Relaxed crystal structures

W3TeS5 (P-62m), relaxed in r2SCAN+rVV10:
{"group": "P-62m", "cell": {"a": 5.583, "c": 13.044}, "sites": [["W", "1a", 0, 0, 0], ["W", "2c", "1/3", "2/3", 0], ["W", "3g", 0.3481, 0, 0.5], ["Te", "2e", 0, 0, 0.356], ["S", "4h", "1/3", "2/3", 0.3801], ["S", "6i", 0.3342, 0, 0.1184]]}

W3TeS5 (P321), relaxed in r2SCAN+rVV10:
{"group": "P321", "cell": {"a": 5.574, "c": 13.161}, "sites": [["W", "1a", 0, 0, 0], ["W", "2d", "1/3", "2/3", 0.0007], ["W", "3f", 0.3277, 0, 0.5], ["Te", "2d", "1/3", "2/3", 0.351], ["S", "2d", "1/3", "2/3", 0.6134], ["S", "2c", 0, 0, 0.3816], ["S", "6g", 0.3339, 0.002, 0.1175]]}

W3TeS5 (Cm), relaxed in r2SCAN+rVV10:
{"group": "Cm", "cell": {"a": 5.576, "b": 9.671, "c": 13.065, "beta": 93.97}, "sites": [["W", "2a", 0.85, 0, 0.2374], ["W", "4b", 0.3587, 0.1695, 0.2368], ["Te", "2a", 0.214, 0, 0.3869], ["S", "4b", 0.2081, 0.3327, 0.3549], ["S", "2a", 0.1701, 0, 0.1225], ["S", "4b", 0.1701, 0.3335, 0.1173], ["W", "2a", 0.4387, 0, 0.7643], ["W", "4b", 0.9476, 0.1695, 0.7648], ["Te", "2a", 0.7541, 0, 0.6148], ["S", "4b", 0.7587, 0.3327, 0.6467], ["S", "2a", 0.7963, 0, 0.8791], ["S", "4b", 0.7976, 0.3335, 0.8843]]}

W3TeS5 (Cm), relaxed in r2SCAN+rVV10:
{"group": "Cm", "cell": {"a": 5.578, "b": 9.665, "c": 19.66, "beta": 93.72}, "sites": [["W", "2a", 0.2096, 0, 0.158], ["W", "4b", 0.7, 0.1699, 0.1579], ["Te", "2a", 0.8922, 0, 0.2568], ["S", "4b", 0.8879, 0.3333, 0.2366], ["S", "2a", 0.8527, 0, 0.082], ["S", "4b", 0.8516, 0.3334, 0.0784], ["W", "2a", 0.9632, 0, 0.4933], ["W", "4b", 0.4544, 0.1696, 0.4934], ["Te", "2a", 0.6461, 0, 0.5929], ["S", "4b", 0.642, 0.333, 0.5717], ["S", "2a", 0.6058, 0, 0.4174], ["S", "4b", 0.6063, 0.3328, 0.4138], ["W", "2a", 0.7925, 0, 0.8427], ["W", "4b", 0.3016, 0.1697, 0.8431], ["Te", "2a", 0.1105, 0, 0.7437], ["S", "4b", 0.1137, 0.3328, 0.7646], ["S", "2a", 0.1487, 0, 0.9191], ["S", "4b", 0.1503, 0.3336, 0.9226]]}
